Relaxed structures: Cmcm NaAlF4(010) on C2221 Y3TaO7(100)

4 cells of NaAlF4(010) on 1 of Y3TaO7(100), with [100] along [001]; the film is strained by +2.9% and +0.4% in the plane and −1.0% along its normal. The learned potential PET-MAD placed the film on the substrate, for up to three pairs of terminations. DFT then relaxed up to 6 Å on each side of the interface, with the rest of the substrate held and the rest of the film rigid, and the same atoms of each slab alone.

The interface (24 Al, 96 F, 24 Na, 70 O, 10 Ta and 30 Y atoms), relaxed in r2SCAN+rVV10:
254
Lattice="7.4245 0 0 0 10.4666 0 0 0 53.76" pbc="T T F"
O 3.774 9.032 6.629
Y 2.032 7.79 6.872
Y 5.387 7.5 6.986
O 3.511 6.337 7.124
O 0.135 6.504 7.056
O 4.539 3.683 7.635
O 1.843 4.64 8.528
O 5.846 8.801 8.503
Y 3.717 10.335 8.549
O 1.893 1.14 8.641
Ta 3.817 4.973 8.573
O 1.731 8.833 8.644
Ta 0.07 5.366 8.728
O 5.585 5.987 8.688
O 5.502 1.006 8.929
Y 7.42 10.43 9.053
O 7.055 3.767 9.613
Y 1.805 2.714 10.159
O 3.789 3.909 10.237
O 0.275 6.437 10.207
O 3.564 6.517 10.207
Y 5.551 7.633 10.419
Y 5.457 2.421 10.56
Y 1.97 7.976 10.69
O 3.978 9.224 10.837
O 0.203 1.313 10.897
O 7.219 9.139 10.91
O 3.346 1.372 11.106
Y 3.68 5.197 12.162
Ta 0 0 12.394
Ta 3.712 0 12.379
O 5.568 0.704 12.386
O 5.568 3.781 12.386
O 1.856 3.882 12.386
O 5.568 6.585 12.386
O 1.856 6.686 12.386
O 1.856 9.762 12.386
Y 0 5.233 12.581
O 0.308 1.335 13.759
O 7.117 9.132 13.759
O 3.524 1.288 13.91
O 3.9 9.179 13.91
Y 5.622 2.433 14.121
Y 1.802 8.034 14.121
Y 1.91 2.801 14.377
Y 5.515 7.666 14.377
O 7.236 3.945 14.588
O 0.188 6.521 14.588
O 4.02 3.898 14.74
O 3.405 6.568 14.74
Y 3.712 0 15.917
O 5.568 1.351 16.112
O 1.856 1.453 16.112
O 1.856 4.529 16.112
Ta 0 5.233 16.12
Ta 3.712 5.233 16.105
O 5.568 5.938 16.112
O 5.568 9.014 16.112
O 1.856 9.116 16.112
Y 0 0 16.307
O 7.117 3.898 17.484
O 0.308 6.568 17.484
O 3.9 3.945 17.636
O 3.524 6.521 17.636
Y 1.802 2.801 17.847
Y 5.622 7.666 17.847
Y 5.515 2.433 18.103
Y 1.91 8.034 18.103
O 0.188 1.288 18.314
O 7.236 9.179 18.314
O 3.405 1.335 18.465
O 4.02 9.132 18.465
Y 3.712 5.233 19.643
Ta 0.012 0.028 19.844
Ta 3.702 0 19.81
O 1.831 6.644 19.793
O 5.601 6.578 19.826
O 1.846 9.722 19.839
O 5.575 0.657 19.853
O 1.923 3.833 19.932
O 5.496 3.752 19.914
Y 0.034 5.177 20.086
O 0.374 1.364 21.14
O 3.505 1.296 21.324
O 3.93 9.119 21.286
O 7.171 9.206 21.381
Y 1.773 7.95 21.514
Y 5.655 2.376 21.675
Y 5.585 7.629 21.814
O 3.477 6.38 21.941
O 7.307 3.881 22.019
O 0.166 6.495 22.016
Y 1.925 2.713 22.088
O 4.102 3.678 22.732
Y 3.725 10.387 23.171
O 5.654 0.965 23.3
Ta 3.678 5.345 23.462
O 5.561 5.979 23.53
O 1.836 1.111 23.586
O 1.87 4.672 23.638
Ta 7.336 5.01 23.629
O 2.028 8.777 23.551
Y 0.038 10.29 23.558
O 5.22 8.753 23.729
O 6.734 3.753 24.737
O 0.205 6.348 25.118
O 3.568 6.358 25.166
Y 5.762 7.545 25.331
Y 1.728 7.788 25.422
O 7.396 9.088 25.479
Na 7.33 4.544 26.777
Na 3.601 5.053 27.106
Na 7.321 10.385 27.262
F 5.206 8.823 27.414
F 1.879 3.71 27.523
F 5.602 6.429 27.485
F 1.746 6.473 27.518
F 2.116 8.885 27.485
F 1.725 1.147 27.606
F 5.534 1.173 27.594
F 5.345 3.745 27.568
Na 3.657 0.052 27.846
Al 1.77 2.478 28.744
F 7.366 7.928 28.693
Al 5.487 2.49 28.75
F 7.342 2.587 28.79
Al 1.81 7.674 28.794
Al 5.501 7.664 28.758
F 3.627 2.308 28.886
F 3.66 7.486 28.951
F 1.834 3.784 30.033
F 5.665 6.408 30.032
F 1.848 9.038 29.986
F 5.445 9.044 29.957
F 1.696 1.179 30.069
F 5.57 1.175 30.06
F 5.441 3.768 30.058
F 1.631 6.415 30.051
F 3.643 5.173 31.206
F 7.353 10.239 31.243
F 3.643 10.348 31.212
F 7.356 5.015 31.28
Al 1.778 5.077 31.295
Al 5.508 5.078 31.294
Al 1.778 10.324 31.299
Al 5.505 10.321 31.293
F 1.788 1.098 32.545
F 5.5 1.098 32.545
F 1.786 3.832 32.547
F 5.498 3.832 32.547
F 1.788 6.331 32.545
F 5.5 6.331 32.545
F 1.786 9.066 32.547
F 5.498 9.066 32.547
Na 3.643 2.465 32.859
Na 7.355 2.465 32.859
Na 3.643 7.699 32.859
Na 7.355 7.699 32.859
Na 1.786 5.082 34.512
Na 5.499 5.082 34.512
Na 1.786 10.315 34.512
Na 5.499 10.315 34.512
F 3.643 1.215 34.825
F 7.356 1.215 34.825
F 3.642 3.715 34.826
F 7.354 3.715 34.826
F 3.643 6.448 34.825
F 7.356 6.448 34.825
F 3.642 8.948 34.826
F 7.354 8.948 34.826
F 1.785 2.463 36.14
Al 3.642 2.464 36.078
F 5.497 2.463 36.14
Al 7.354 2.464 36.078
F 1.785 7.697 36.14
Al 3.642 7.698 36.078
F 5.497 7.697 36.14
Al 7.354 7.698 36.078
F 3.644 1.155 37.338
F 7.356 1.155 37.338
F 3.641 3.77 37.342
F 7.353 3.77 37.342
F 3.644 6.389 37.338
F 7.356 6.389 37.338
F 3.641 9.003 37.342
F 7.353 9.003 37.342
F 1.785 5.079 38.536
F 5.498 5.079 38.536
F 1.785 10.313 38.536
F 5.498 10.313 38.536
Al 3.642 5.081 38.599
Al 7.354 5.081 38.599
Al 3.642 10.314 38.599
Al 7.354 10.314 38.599
F 3.644 1.098 39.852
F 7.356 1.098 39.852
F 3.642 3.832 39.854
F 7.354 3.832 39.854
F 3.644 6.331 39.852
F 7.356 6.331 39.852
F 3.642 9.066 39.854
F 7.354 9.066 39.854
Na 1.786 2.465 40.166
Na 5.499 2.465 40.166
Na 1.786 7.699 40.166
Na 5.499 7.699 40.166
Na 3.643 5.082 41.819
Na 7.355 5.082 41.819
Na 3.643 10.315 41.819
Na 7.355 10.315 41.819
F 1.787 1.215 42.132
F 5.499 1.215 42.132
F 1.786 3.715 42.133
F 5.498 3.715 42.133
F 1.787 6.448 42.132
F 5.499 6.448 42.132
F 1.786 8.948 42.133
F 5.498 8.948 42.133
Al 1.788 2.464 43.382
F 3.644 2.463 43.448
Al 5.501 2.464 43.382
F 7.356 2.463 43.448
Al 1.788 7.697 43.382
F 3.644 7.696 43.448
Al 5.501 7.697 43.382
F 7.356 7.696 43.448
F 1.786 1.149 44.644
F 5.499 1.149 44.644
F 1.786 6.382 44.644
F 5.499 6.382 44.644
F 1.784 3.77 44.653
F 5.497 3.77 44.653
F 1.784 9.004 44.653
F 5.497 9.004 44.653
Al 1.785 5.082 45.949
F 3.641 5.078 45.856
Al 5.497 5.082 45.949
F 7.353 5.078 45.856
Al 1.785 10.315 45.949
F 3.641 10.311 45.856
Al 5.497 10.315 45.949
F 7.353 10.311 45.856
F 1.784 1.135 47.137
F 5.496 1.135 47.137
Na 3.638 2.47 47.111
Na 7.35 2.47 47.111
F 1.783 3.805 47.147
F 5.495 3.805 47.147
F 1.784 6.368 47.137
F 5.496 6.368 47.137
Na 3.638 7.704 47.111
Na 7.35 7.704 47.111
F 1.783 9.038 47.147
F 5.495 9.038 47.147

The strained slab of Cmcm NaAlF4(010) alone (24 Al, 96 F and 24 Na atoms), relaxed in r2SCAN+rVV10:
144
Lattice="7.4245 0 0 0 10.4666 0 0 0 33.6" pbc="T T F"
F 1.739 1.191 6.997
F 5.543 1.191 6.996
F 1.829 3.747 7.004
F 5.454 3.747 7.005
Na 7.354 5.037 7.018
Na 3.641 5.134 7.02
F 1.742 6.424 6.996
F 5.541 6.424 6.997
F 1.831 8.981 7.005
F 5.451 8.981 7.004
Na 7.353 10.268 7.02
Na 3.641 10.37 7.019
Al 1.786 2.465 8.193
Al 5.498 2.465 8.194
Al 1.786 7.699 8.193
Al 5.497 7.699 8.193
F 3.642 2.387 8.281
F 7.354 2.54 8.285
F 3.642 7.62 8.284
F 7.354 7.773 8.28
F 1.75 1.154 9.489
F 5.535 1.155 9.49
F 1.826 3.767 9.496
F 5.46 3.767 9.496
F 1.747 6.388 9.489
F 5.539 6.388 9.489
F 1.825 9.001 9.495
F 5.462 9 9.496
F 7.354 5.05 10.693
F 3.643 5.111 10.694
F 3.643 10.344 10.694
F 7.354 10.286 10.693
Al 1.786 5.081 10.758
Al 5.499 5.081 10.758
Al 1.786 10.314 10.758
Al 5.499 10.314 10.758
F 1.788 1.099 12.007
F 5.5 1.099 12.007
F 1.786 3.833 12.009
F 5.498 3.833 12.009
F 1.788 6.332 12.007
F 5.5 6.332 12.007
F 1.786 9.066 12.009
F 5.498 9.066 12.009
Na 3.643 2.466 12.321
Na 7.355 2.466 12.321
Na 3.643 7.699 12.321
Na 7.355 7.699 12.321
Na 1.786 5.082 13.975
Na 5.499 5.082 13.975
Na 1.786 10.316 13.975
Na 5.499 10.316 13.975
F 3.643 1.215 14.288
F 7.356 1.215 14.288
F 3.642 3.715 14.289
F 7.354 3.715 14.289
F 3.643 6.448 14.288
F 7.356 6.448 14.288
F 3.642 8.949 14.289
F 7.354 8.949 14.289
Al 3.642 2.465 15.541
Al 7.354 2.465 15.541
Al 3.642 7.698 15.541
Al 7.354 7.698 15.541
F 1.785 2.464 15.602
F 5.497 2.464 15.602
F 1.785 7.697 15.602
F 5.497 7.697 15.602
F 3.644 1.156 16.8
F 7.356 1.156 16.8
F 3.641 3.77 16.804
F 7.353 3.77 16.804
F 3.644 6.389 16.8
F 7.356 6.389 16.8
F 3.641 9.003 16.804
F 7.353 9.003 16.804
F 1.785 5.08 17.999
F 5.498 5.08 17.999
F 1.785 10.313 17.999
F 5.498 10.313 17.999
Al 3.642 5.081 18.062
Al 7.354 5.081 18.062
Al 3.642 10.315 18.062
Al 7.354 10.315 18.062
F 3.644 1.099 19.314
F 7.356 1.099 19.314
F 3.642 3.833 19.316
F 7.354 3.833 19.316
F 3.644 6.332 19.314
F 7.356 6.332 19.314
F 3.642 9.066 19.316
F 7.354 9.066 19.316
Na 1.786 2.466 19.628
Na 5.499 2.466 19.628
Na 1.786 7.699 19.628
Na 5.499 7.699 19.628
Na 3.643 5.082 21.282
Na 7.355 5.082 21.282
Na 3.643 10.316 21.282
Na 7.355 10.316 21.282
F 1.787 1.215 21.595
F 5.499 1.215 21.595
F 1.786 3.715 21.596
F 5.498 3.715 21.596
F 1.787 6.448 21.595
F 5.499 6.448 21.595
F 1.786 8.949 21.596
F 5.498 8.949 21.596
Al 1.788 2.464 22.845
Al 5.501 2.464 22.845
Al 1.788 7.698 22.845
Al 5.501 7.698 22.845
F 3.644 2.463 22.911
F 7.356 2.463 22.911
F 3.644 7.696 22.911
F 7.356 7.696 22.911
F 1.786 1.149 24.107
F 5.499 1.149 24.107
F 1.784 3.771 24.116
F 5.497 3.771 24.116
F 1.786 6.383 24.107
F 5.499 6.383 24.107
F 1.784 9.004 24.116
F 5.497 9.004 24.116
F 3.641 5.078 25.318
F 7.353 5.078 25.318
F 3.641 10.312 25.318
F 7.353 10.312 25.318
Al 1.785 5.082 25.411
Al 5.497 5.082 25.411
Al 1.785 10.316 25.411
Al 5.497 10.316 25.411
F 1.784 1.135 26.6
F 5.496 1.135 26.6
Na 3.638 2.471 26.574
Na 7.35 2.471 26.574
F 1.783 3.805 26.609
F 5.495 3.805 26.609
F 1.784 6.369 26.6
F 5.496 6.369 26.6
Na 3.638 7.704 26.574
Na 7.35 7.704 26.574
F 1.783 9.038 26.609
F 5.495 9.038 26.609

The interface (24 Al, 96 F, 24 Na, 70 O, 10 Ta and 30 Y atoms), relaxed in r2SCAN+rVV10:
254
Lattice="7.4245 0 0 0 10.4666 0 0 0 53.76" pbc="T T F"
O 0.417 5.603 6.781
Y 1.812 3.133 6.99
O 3.75 4.046 7.067
Y 1.044 7.568 7.378
O 2.958 6.765 7.534
O 7.15 3.183 7.781
O 2.068 1.515 8.284
O 5.77 9.064 8.39
Ta 7.237 4.912 8.474
Ta 3.646 5.288 8.473
O 5.526 5.796 8.551
O 1.766 9.24 8.611
O 1.81 4.463 8.727
Y 3.766 0.016 8.886
Y 7.321 0.11 8.937
O 5.46 1.238 8.876
O 0.405 6.81 9.307
O 3.897 3.983 10.088
Y 5.637 7.655 10.054
O 3.588 6.558 10.167
O 7.236 4.234 10.337
Y 1.845 2.888 10.357
Y 5.592 2.62 10.513
Y 1.927 7.981 10.556
O 0.251 1.337 10.8
O 4.019 9.201 10.812
O 7.19 9.177 10.817
O 3.355 1.291 10.905
Y 3.761 5.263 12.078
Ta 0 0 12.321
Ta 3.712 0 12.306
O 5.568 0.704 12.314
O 5.568 3.781 12.314
O 1.856 3.882 12.314
O 5.568 6.585 12.314
O 1.856 6.686 12.314
O 1.856 9.762 12.314
Y 0 5.233 12.509
O 0.308 1.335 13.686
O 7.117 9.132 13.686
O 3.524 1.288 13.837
O 3.9 9.179 13.837
Y 5.622 2.433 14.049
Y 1.802 8.034 14.049
Y 1.91 2.801 14.305
Y 5.515 7.666 14.305
O 7.236 3.945 14.516
O 0.188 6.521 14.516
O 4.02 3.898 14.667
O 3.405 6.568 14.667
Y 3.712 0 15.845
O 5.568 1.351 16.039
O 1.856 1.453 16.039
O 1.856 4.529 16.039
Ta 0 5.233 16.047
Ta 3.712 5.233 16.032
O 5.568 5.938 16.039
O 5.568 9.014 16.039
O 1.856 9.116 16.039
Y 0 0 16.234
O 7.117 3.898 17.412
O 0.308 6.568 17.412
O 3.9 3.945 17.563
O 3.524 6.521 17.563
Y 1.802 2.801 17.774
Y 5.622 7.666 17.774
Y 5.515 2.433 18.03
Y 1.91 8.034 18.03
O 0.188 1.288 18.241
O 7.236 9.179 18.241
O 3.405 1.335 18.393
O 4.02 9.132 18.393
Y 3.712 5.233 19.57
Ta 0.006 0.007 19.737
Ta 3.713 0.008 19.74
O 1.836 6.634 19.701
O 5.573 0.718 19.764
O 1.859 3.829 19.803
O 5.577 3.779 19.751
O 5.601 6.591 19.755
O 1.856 9.746 19.779
Y 0.025 5.188 19.98
O 0.311 1.291 21.189
O 7.084 9.187 21.174
O 3.471 1.285 21.268
O 3.99 9.179 21.257
Y 5.568 2.51 21.5
Y 1.881 7.909 21.485
Y 5.541 7.619 21.735
O 0.192 6.526 21.942
O 3.522 6.511 21.944
Y 1.903 2.848 21.958
O 7.223 3.934 21.991
O 3.981 3.879 22.115
Y 3.585 10.443 23.112
Y 0.116 10.452 23.087
O 1.829 9.148 23.238
O 1.862 4.749 23.415
O 5.581 5.979 23.389
O 5.575 1.306 23.503
Ta 0.031 5.289 23.536
Ta 3.699 5.29 23.514
O 1.841 1.328 23.558
O 5.586 9.004 23.747
O 7.048 3.873 24.789
O 4.064 3.913 24.866
O 0.124 6.545 24.968
O 3.616 6.579 24.953
Y 5.539 2.568 25.232
Y 5.577 7.43 25.154
Na 0.194 5.001 26.701
Na 3.428 5.061 26.683
F 5.535 1.137 27.271
F 5.576 6.331 27.348
F 5.577 8.793 27.298
F 1.823 3.592 27.412
F 5.623 3.595 27.411
F 1.817 8.831 27.45
F 1.886 1.035 27.459
F 1.804 6.248 27.53
Na 3.626 10.114 27.629
Na 0.071 10.185 27.627
Al 1.857 2.36 28.603
Al 1.832 7.547 28.629
Al 5.557 7.534 28.631
F 7.399 2.217 28.697
F 3.735 2.321 28.698
Al 5.567 2.363 28.651
F 3.725 7.633 28.672
F 7.38 7.633 28.745
F 5.538 0.971 29.837
F 1.871 1.04 29.924
F 1.829 3.633 29.918
F 5.588 3.614 29.937
F 5.536 6.252 29.898
F 1.859 8.902 29.909
F 5.536 8.907 29.859
F 1.866 6.325 29.981
F 3.708 4.932 31.119
F 7.41 4.967 31.12
F 3.711 10.187 31.12
F 7.405 10.191 31.092
Al 1.847 4.956 31.166
Al 5.56 4.951 31.174
Al 1.849 10.191 31.176
Al 5.555 10.183 31.175
F 1.848 0.97 32.423
F 5.56 0.97 32.423
F 1.846 3.705 32.425
F 5.558 3.705 32.425
F 1.848 6.204 32.423
F 5.56 6.204 32.423
F 1.846 8.938 32.425
F 5.558 8.938 32.425
Na 3.703 2.337 32.737
Na 7.415 2.337 32.737
Na 3.703 7.571 32.737
Na 7.415 7.571 32.737
Na 1.847 4.954 34.391
Na 5.559 4.954 34.391
Na 1.847 10.187 34.391
Na 5.559 10.187 34.391
F 3.703 1.087 34.704
F 7.416 1.087 34.704
F 3.702 3.587 34.705
F 7.415 3.587 34.705
F 3.703 6.32 34.704
F 7.416 6.32 34.704
F 3.702 8.82 34.705
F 7.415 8.82 34.705
F 1.845 2.336 36.019
Al 3.702 2.336 35.957
F 5.558 2.336 36.019
Al 7.414 2.336 35.957
F 1.845 7.569 36.019
Al 3.702 7.57 35.957
F 5.558 7.569 36.019
Al 7.414 7.57 35.957
F 3.704 1.028 37.216
F 7.417 1.028 37.216
F 3.701 3.642 37.221
F 7.413 3.642 37.221
F 3.704 6.261 37.216
F 7.417 6.261 37.216
F 3.701 8.875 37.221
F 7.413 8.875 37.221
F 1.845 4.952 38.415
F 5.558 4.952 38.415
F 1.845 10.185 38.415
F 5.558 10.185 38.415
Al 3.702 4.953 38.478
Al 7.414 4.953 38.478
Al 3.702 10.186 38.478
Al 7.414 10.186 38.478
F 3.704 0.97 39.73
F 7.416 0.97 39.73
F 3.702 3.705 39.733
F 7.414 3.705 39.733
F 3.704 6.204 39.73
F 7.416 6.204 39.73
F 3.702 8.938 39.733
F 7.414 8.938 39.733
Na 1.847 2.337 40.044
Na 5.559 2.337 40.044
Na 1.847 7.571 40.044
Na 5.559 7.571 40.044
Na 3.703 4.954 41.698
Na 7.415 4.954 41.698
Na 3.703 10.187 41.698
Na 7.415 10.187 41.698
F 1.847 1.087 42.011
F 5.56 1.087 42.011
F 1.846 3.587 42.012
F 5.559 3.587 42.012
F 1.847 6.32 42.011
F 5.56 6.32 42.011
F 1.846 8.82 42.012
F 5.559 8.82 42.012
Al 1.849 2.336 43.261
F 3.704 2.335 43.327
Al 5.561 2.336 43.261
F 7.416 2.335 43.327
Al 1.849 7.569 43.261
F 3.704 7.568 43.327
Al 5.561 7.569 43.261
F 7.416 7.568 43.327
F 1.847 1.021 44.523
F 5.559 1.021 44.523
F 1.844 3.642 44.532
F 5.557 3.642 44.532
F 1.847 6.255 44.523
F 5.559 6.255 44.523
F 1.844 8.876 44.532
F 5.557 8.876 44.532
F 3.701 4.95 45.734
F 7.413 4.95 45.734
F 3.701 10.183 45.734
F 7.413 10.183 45.734
Al 1.845 4.954 45.827
Al 5.557 4.954 45.827
Al 1.845 10.187 45.827
Al 5.557 10.187 45.827
F 1.844 1.007 47.016
F 5.556 1.007 47.016
Na 3.698 2.342 46.99
Na 7.41 2.342 46.99
F 1.843 3.677 47.026
F 5.555 3.677 47.026
F 1.844 6.241 47.016
F 5.556 6.241 47.016
Na 3.698 7.576 46.99
Na 7.41 7.576 46.99
F 1.843 8.91 47.026
F 5.555 8.91 47.026
